Relaxed crystal structures

CrMn6SnN2 (P4/mmm), relaxed in r2SCAN:
{"group": "P4/mmm", "cell": {"a": 4.074, "c": 7.934}, "sites": [["Cr", "1a", 0, 0, 0], ["Mn", "1b", 0, 0, 0.5], ["Mn", "1c", 0.5, 0.5, 0], ["Mn", "4i", 0, 0.5, 0.243], ["Sn", "1d", 0.5, 0.5, 0.5], ["N", "2g", 0, 0, 0.2498]]}

LaCoGeN (P4/nmm), relaxed in r2SCAN:
{"group": "P4/nmm", "origin": 2, "cell": {"a": 4.077, "c": 8.764}, "sites": [["La", "2c", 0.25, 0.25, 0.3622], ["Co", "2a", 0.75, 0.25, 0], ["Ge", "2c", 0.25, 0.25, 0.8774], ["N", "2b", 0.75, 0.25, 0.5]]}
